Relaxed crystal structures

Ti2RhSb3 (P-4m2), relaxed in r2SCAN:
{"group": "P-4m2", "cell": {"a": 3.824, "c": 8.185}, "sites": [["Ti", "2g", 0, 0.5, 0.2524], ["Rh", "1a", 0, 0, 0], ["Sb", "1b", 0.5, 0.5, 0], ["Sb", "2g", 0, 0.5, 0.6225]]}

La3ZrSb2 (P-4m2), relaxed in r2SCAN:
{"group": "P-4m2", "cell": {"a": 4.581, "c": 8.884}, "sites": [["La", "2g", 0, 0.5, 0.3551], ["Zr", "1a", 0, 0, 0], ["La", "1b", 0.5, 0.5, 0], ["Sb", "2g", 0, 0.5, 0.7379]]}

La3LuSb2 (P-4m2), relaxed in r2SCAN:
{"group": "P-4m2", "cell": {"a": 4.644, "c": 8.97}, "sites": [["La", "2g", 0, 0.5, 0.3545], ["Lu", "1a", 0, 0, 0], ["La", "1b", 0.5, 0.5, 0], ["Sb", "2g", 0, 0.5, 0.7295]]}

La3MgSb2 (P-4m2), relaxed in r2SCAN:
{"group": "P-4m2", "cell": {"a": 4.642, "c": 8.892}, "sites": [["La", "2g", 0, 0.5, 0.3488], ["Mg", "1a", 0, 0, 0], ["La", "1b", 0.5, 0.5, 0], ["Sb", "2g", 0, 0.5, 0.7206]]}

Y2HfZrSb2 (P-4m2), relaxed in r2SCAN:
{"group": "P-4m2", "cell": {"a": 4.295, "c": 8.226}, "sites": [["Y", "2g", 0, 0.5, 0.3524], ["Zr", "1a", 0, 0, 0], ["Hf", "1b", 0.5, 0.5, 0], ["Sb", "2g", 0, 0.5, 0.7384]]}

HfZr3Sb2 (P-4m2), relaxed in r2SCAN:
{"group": "P-4m2", "cell": {"a": 4.086, "c": 8.079}, "sites": [["Zr", "2g", 0, 0.5, 0.3649], ["Zr", "1a", 0, 0, 0], ["Hf", "1b", 0.5, 0.5, 0], ["Sb", "2g", 0, 0.5, 0.7293]]}

Zr3TiSb2 (P-4m2), relaxed in r2SCAN:
{"group": "P-4m2", "cell": {"a": 4.028, "c": 8.011}, "sites": [["Zr", "2g", 0, 0.5, 0.3658], ["Zr", "1a", 0, 0, 0], ["Ti", "1b", 0.5, 0.5, 0], ["Sb", "2g", 0, 0.5, 0.7346]]}

HfZr3Sb2 (P-4m2), relaxed in PBEsol:
{"group": "P-4m2", "cell": {"a": 4.041, "c": 8.007}, "sites": [["Zr", "2g", 0, 0.5, 0.3645], ["Zr", "1a", 0, 0, 0], ["Hf", "1b", 0.5, 0.5, 0], ["Sb", "2g", 0, 0.5, 0.7288]]}

Zr3MoSb2 (P-4m2), relaxed in PBEsol:
{"group": "P-4m2", "cell": {"a": 3.993, "c": 7.777}, "sites": [["Zr", "2g", 0, 0.5, 0.3562], ["Zr", "1a", 0, 0, 0], ["Mo", "1b", 0.5, 0.5, 0], ["Sb", "2g", 0, 0.5, 0.7295]]}

Zr2TiMoSb2 (P-4m2), relaxed in PBEsol:
{"group": "P-4m2", "cell": {"a": 3.926, "c": 7.638}, "sites": [["Zr", "2g", 0, 0.5, 0.3566], ["Ti", "1a", 0, 0, 0], ["Mo", "1b", 0.5, 0.5, 0], ["Sb", "2g", 0, 0.5, 0.7388]]}

Th2AgSb3 (P-4m2), relaxed in PBEsol:
{"group": "P-4m2", "cell": {"a": 4.318, "c": 8.872}, "sites": [["Th", "2g", 0, 0.5, 0.2779], ["Ag", "1a", 0, 0, 0], ["Sb", "1b", 0.5, 0.5, 0], ["Sb", "2g", 0, 0.5, 0.6405]]}

Hf2GaSb3 (P-4m2), relaxed in PBEsol:
{"group": "P-4m2", "cell": {"a": 3.879, "c": 8.586}, "sites": [["Hf", "2g", 0, 0.5, 0.2602], ["Ga", "1a", 0, 0, 0], ["Sb", "1b", 0.5, 0.5, 0], ["Sb", "2g", 0, 0.5, 0.615]]}

La3ThSb2 (P-4m2), relaxed in r2SCAN:
{"group": "P-4m2", "cell": {"a": 4.635, "c": 9.218}, "sites": [["La", "2g", 0, 0.5, 0.3627], ["Th", "1a", 0, 0, 0], ["La", "1b", 0.5, 0.5, 0], ["Sb", "2g", 0, 0.5, 0.729]]}

Th2AuSb3 (P-4m2), relaxed in r2SCAN:
{"group": "P-4m2", "cell": {"a": 4.341, "c": 9.079}, "sites": [["Th", "2g", 0, 0.5, 0.2726], ["Au", "1a", 0, 0, 0], ["Sb", "1b", 0.5, 0.5, 0], ["Sb", "2g", 0, 0.5, 0.6334]]}
